Relaxed structures: Fm-3m Ag(111) on R-3m SrCN2(11-20)

14 cells of Ag(111) on 3 of SrCN2(11-20), with [11-2] along [1-102]; the film is strained by +3.9% and −1.4% in the plane and −0.7% along its normal. The learned potential PET-MAD placed the film on the substrate, for up to three pairs of terminations. DFT then relaxed up to 6 Å on each side of the interface, with the rest of the substrate held and the rest of the film rigid, and the same atoms of each slab alone.

The interface (Ag70C30N60Sr30), relaxed in r2SCAN+rVV10:
190
Lattice="8.243 6.2362 0 -8.356 6.2362 0 0 0 43.2" pbc="T T F"
N -6.584 5.555 6.806
N -1.051 5.555 6.806
N 4.482 5.555 6.806
C -5.571 6.248 6.777
C -0.038 6.248 6.777
C 5.495 6.248 6.777
N -4.557 6.94 6.784
N 0.976 6.94 6.784
N 6.509 6.94 6.784
Sr -1.385 3.13 6.865
Sr -4.208 9.366 6.865
Sr 1.324 9.366 6.865
Sr -8.345 6.241 8.586
Sr -2.812 6.241 8.586
Sr 2.721 6.241 8.586
N 0.254 2.61 8.699
C -4.164 3.121 8.693
C 1.369 3.121 8.693
N -3.05 3.634 8.676
N 2.483 3.634 8.676
N -2.568 8.847 8.699
N 2.964 8.847 8.699
C -1.454 9.357 8.693
N -0.341 9.87 8.676
N -6.709 5.734 10.645
N -1.176 5.734 10.645
N 4.357 5.734 10.645
C -5.587 6.236 10.634
C -0.054 6.236 10.634
C 5.479 6.236 10.634
N -4.464 6.739 10.633
N 1.069 6.739 10.633
N 6.602 6.739 10.633
Sr -1.409 3.118 10.686
Sr -4.232 9.355 10.686
Sr 1.301 9.355 10.686
Sr 0 0 12.638
N 0.232 2.61 12.638
C -4.178 3.118 12.638
C 1.355 3.118 12.638
N -3.055 3.626 12.638
N 2.478 3.626 12.638
Sr -2.823 6.236 12.638
Sr 2.71 6.236 12.638
N -2.591 8.846 12.638
N 2.942 8.846 12.638
C -1.468 9.354 12.638
N -0.345 9.863 12.638
Sr -1.411 3.118 14.614
Sr 4.121 3.118 14.614
N -6.712 5.728 14.614
N -1.179 5.728 14.614
N 4.354 5.728 14.614
C -5.589 6.236 14.614
C -0.057 6.236 14.614
C 5.476 6.236 14.614
N -4.467 6.744 14.614
N 1.066 6.744 14.614
N 6.599 6.744 14.614
Sr 1.298 9.354 14.614
Sr 0 0 16.59
N 0.232 2.61 16.59
C -4.178 3.118 16.59
C 1.355 3.118 16.59
N -3.055 3.626 16.59
N 2.478 3.626 16.59
Sr -2.823 6.236 16.59
Sr 2.71 6.236 16.59
N -2.591 8.846 16.59
N 2.942 8.846 16.59
C -1.468 9.354 16.59
N -0.345 9.863 16.59
Sr -1.411 3.118 18.566
Sr 4.121 3.118 18.566
N -6.712 5.728 18.566
N -1.179 5.728 18.566
N 4.354 5.728 18.566
C -5.589 6.236 18.566
C -0.057 6.236 18.566
C 5.476 6.236 18.566
N -4.467 6.744 18.566
N 1.066 6.744 18.566
N 6.599 6.744 18.566
Sr 1.298 9.354 18.566
C -4.154 3.117 20.544
C 1.332 3.119 20.542
N 2.453 3.626 20.491
Sr -2.815 6.234 20.516
Sr 2.71 6.237 20.5
Sr 8.234 6.239 20.516
N 2.968 8.848 20.493
N 0.212 2.612 20.593
N -3.033 3.623 20.596
N -2.592 8.85 20.57
C -1.468 9.354 20.571
N -0.345 9.859 20.569
Sr 4.041 3.111 22.545
N -6.717 5.744 22.501
N -1.152 5.736 22.483
N 4.351 5.684 22.459
C -5.591 6.236 22.503
C 5.46 6.211 22.469
C -0.042 6.263 22.469
N -4.466 6.729 22.498
N 6.57 6.738 22.481
N 1.067 6.79 22.456
Sr 1.378 9.362 22.545
Sr -1.408 3.118 22.637
N 2.132 3.765 24.153
N 3.279 8.712 24.167
Sr 2.708 6.237 24.317
Sr -2.765 6.342 24.343
Sr -0.178 12.361 24.344
C 1.158 3.069 24.4
C -3.983 3.166 24.404
N -2.608 8.88 24.447
C -1.471 9.351 24.423
N -0.334 9.822 24.443
N 0.159 2.373 24.633
N -2.979 3.856 24.628
Ag -0.473 2.02 26.976
Ag -2.346 4.198 26.975
Ag -2.987 9.073 26.972
Ag 0.047 9.609 26.976
Ag 2.487 2.444 27.107
Ag 0.672 4.719 27.115
Ag 4.738 7.724 27.113
Ag 2.935 9.99 27.105
Ag 3.632 5.103 27.207
Ag 6.537 5.584 27.174
Ag -7.014 6.022 27.218
Ag -4.162 6.426 27.221
Ag -1.121 6.882 27.174
Ag 1.783 7.343 27.21
Ag -2.088 2.532 29.347
Ag -0.319 0.328 29.422
Ag 0.839 2.973 29.384
Ag 3.836 3.405 29.422
Ag -3.898 4.726 29.422
Ag -0.99 5.169 29.404
Ag -2.741 7.444 29.423
Ag 0.194 7.903 29.443
Ag 3.188 8.332 29.436
Ag -1.594 10.081 29.365
Ag 1.342 10.524 29.425
Ag 1.993 5.633 29.468
Ag 4.971 6.104 29.478
Ag -5.713 7.003 29.485
Ag 1.03 1.29 31.741
Ag -3.728 3.071 31.741
Ag -0.768 3.517 31.741
Ag 2.192 3.962 31.741
Ag 5.152 4.408 31.741
Ag -5.527 5.299 31.741
Ag -2.567 5.744 31.741
Ag 0.393 6.19 31.741
Ag 3.353 6.635 31.741
Ag 6.313 7.08 31.741
Ag -4.365 7.971 31.741
Ag -1.405 8.417 31.741
Ag 1.555 8.862 31.741
Ag -0.244 11.089 31.741
Ag -0.572 1.82 34.056
Ag 2.388 2.266 34.056
Ag -2.37 4.048 34.056
Ag 0.59 4.493 34.056
Ag 3.55 4.939 34.056
Ag 6.51 5.384 34.056
Ag -7.129 5.83 34.056
Ag -4.169 6.275 34.056
Ag -1.209 6.72 34.056
Ag 1.751 7.166 34.056
Ag 4.711 7.611 34.056
Ag -3.007 8.948 34.056
Ag -0.047 9.393 34.056
Ag 2.913 9.838 34.056
Ag -2.177 2.359 36.387
Ag 0.783 2.804 36.387
Ag 3.743 3.249 36.387
Ag -3.976 4.586 36.387
Ag -1.016 5.031 36.387
Ag 1.944 5.477 36.387
Ag 4.904 5.922 36.387
Ag 7.864 6.368 36.387
Ag -5.775 6.813 36.387
Ag -2.815 7.258 36.387
Ag 0.145 7.704 36.387
Ag 3.105 8.149 36.387
Ag -1.653 9.931 36.387
Ag 1.307 10.377 36.387

The strained slab of Fm-3m Ag(111) alone (Ag70), relaxed in r2SCAN+rVV10:
70
Lattice="8.243 6.2362 0 -8.356 6.2362 0 0 0 22.4" pbc="T T F"
Ag -0.511 1.98 6.552
Ag 2.449 2.424 6.551
Ag -2.309 4.206 6.552
Ag 0.651 4.653 6.553
Ag 3.61 5.098 6.551
Ag 6.571 5.543 6.552
Ag -7.068 5.988 6.551
Ag -4.108 6.434 6.551
Ag -1.148 6.879 6.551
Ag 1.813 7.324 6.551
Ag 4.772 7.771 6.552
Ag -2.946 9.107 6.552
Ag 0.013 9.552 6.551
Ag 2.975 9.997 6.552
Ag -0.311 0.288 8.883
Ag -2.108 2.515 8.884
Ag 0.851 2.96 8.884
Ag 3.811 3.406 8.883
Ag -3.907 4.743 8.883
Ag -0.948 5.189 8.884
Ag 2.013 5.634 8.884
Ag 4.973 6.08 8.885
Ag -5.706 6.969 8.884
Ag -2.745 7.415 8.884
Ag 0.215 7.861 8.883
Ag 3.174 8.306 8.884
Ag -1.584 10.088 8.884
Ag 1.376 10.533 8.884
Ag 1.049 1.266 11.204
Ag -3.71 3.047 11.204
Ag -0.75 3.493 11.204
Ag 2.21 3.938 11.204
Ag 5.17 4.384 11.204
Ag -5.508 5.275 11.204
Ag -2.548 5.72 11.204
Ag 0.412 6.166 11.204
Ag 3.372 6.611 11.204
Ag 6.332 7.056 11.204
Ag -4.347 7.947 11.204
Ag -1.387 8.393 11.204
Ag 1.573 8.838 11.204
Ag -0.225 11.065 11.204
Ag -0.553 1.796 13.518
Ag 2.407 2.242 13.518
Ag -2.352 4.024 13.518
Ag 0.608 4.469 13.518
Ag 3.568 4.915 13.518
Ag 6.528 5.36 13.518
Ag -7.11 5.806 13.518
Ag -4.15 6.251 13.518
Ag -1.19 6.696 13.518
Ag 1.77 7.142 13.518
Ag 4.73 7.587 13.518
Ag -2.989 8.924 13.518
Ag -0.029 9.369 13.518
Ag 2.931 9.815 13.518
Ag -2.159 2.335 15.849
Ag 0.801 2.78 15.849
Ag 3.761 3.225 15.849
Ag -3.957 4.562 15.849
Ag -0.998 5.007 15.849
Ag 1.963 5.453 15.849
Ag 4.923 5.898 15.849
Ag 7.883 6.344 15.849
Ag -5.756 6.789 15.849
Ag -2.796 7.234 15.849
Ag 0.164 7.68 15.849
Ag 3.124 8.125 15.849
Ag -1.635 9.907 15.849
Ag 1.325 10.352 15.849
